Relaxed surfaces of BiCuO2 (P21/m)

Miller indices refer to the conventional cell with roughly a = 6.1 Å, b = 3.6 Å, c = 6.6 Å, beta = 116.7°. A slab's termination, or an adsorbate's site, needn't be the most stable one. Unless it was free, the lattice is the bulk crystal's, which may come from another functional.

A (001) slab (6 Bi, 6 Cu and 12 O atoms), relaxed in r2SCAN+rVV10:
24
Lattice="3.6153 0 0 0 6.1062 0 0 0 29.9659" pbc="T T F"
O 0.904 1.994 7.523
Bi 2.711 0.681 7.705
Cu 0.904 3.655 8.244
O 0.904 5.419 8.714
O 2.711 1.206 9.746
Cu 2.711 2.993 10.144
Bi 0.904 5.969 10.81
O 2.711 4.631 10.957
O 0.904 4.842 13.256
Bi 2.711 3.489 13.411
Cu 0.904 0.381 14.053
O 0.904 2.151 14.481
O 2.711 4.086 15.485
Cu 2.711 5.856 15.913
Bi 0.904 2.748 16.555
O 2.711 1.395 16.71
O 0.904 1.606 19.009
Bi 2.711 0.268 19.156
Cu 0.904 3.244 19.822
O 0.904 5.031 20.219
O 2.711 0.818 21.252
Cu 2.711 2.582 21.722
Bi 0.904 5.556 22.261
O 2.711 4.243 22.443

A (001) slab (8 Bi, 8 Cu and 16 O atoms), relaxed in r2SCAN+rVV10 with the first 12 atoms held:
32
Lattice="3.6153 0 0 0 6.1062 0 0 0 35.9092" pbc="T T F"
Cu 0.904 0.382 13.991
O 0.904 2.146 14.473
O 2.711 4.091 15.493
Cu 2.711 5.856 15.975
Bi 0.904 2.779 16.579
O 2.711 1.39 16.793
O 0.904 1.859 19.116
Bi 2.711 0.47 19.33
Cu 0.904 3.5 19.934
O 0.904 5.265 20.417
O 2.711 1.103 21.436
Cu 2.711 2.868 21.918
O 0.904 1.949 7.493
Bi 2.711 0.637 7.674
Cu 0.904 3.609 8.214
O 0.904 5.372 8.681
O 2.711 1.161 9.716
Cu 2.711 2.945 10.124
Bi 0.904 5.923 10.778
O 2.711 4.583 10.934
O 0.904 4.831 13.238
Bi 2.711 3.477 13.414
Bi 0.904 5.878 22.495
O 2.711 4.524 22.672
O 0.904 4.772 24.976
Bi 2.711 3.432 25.131
Cu 0.904 0.305 25.785
O 0.904 2.089 26.193
O 2.711 3.983 27.228
Cu 2.711 5.747 27.695
Bi 0.904 2.612 28.235
O 2.711 1.301 28.416
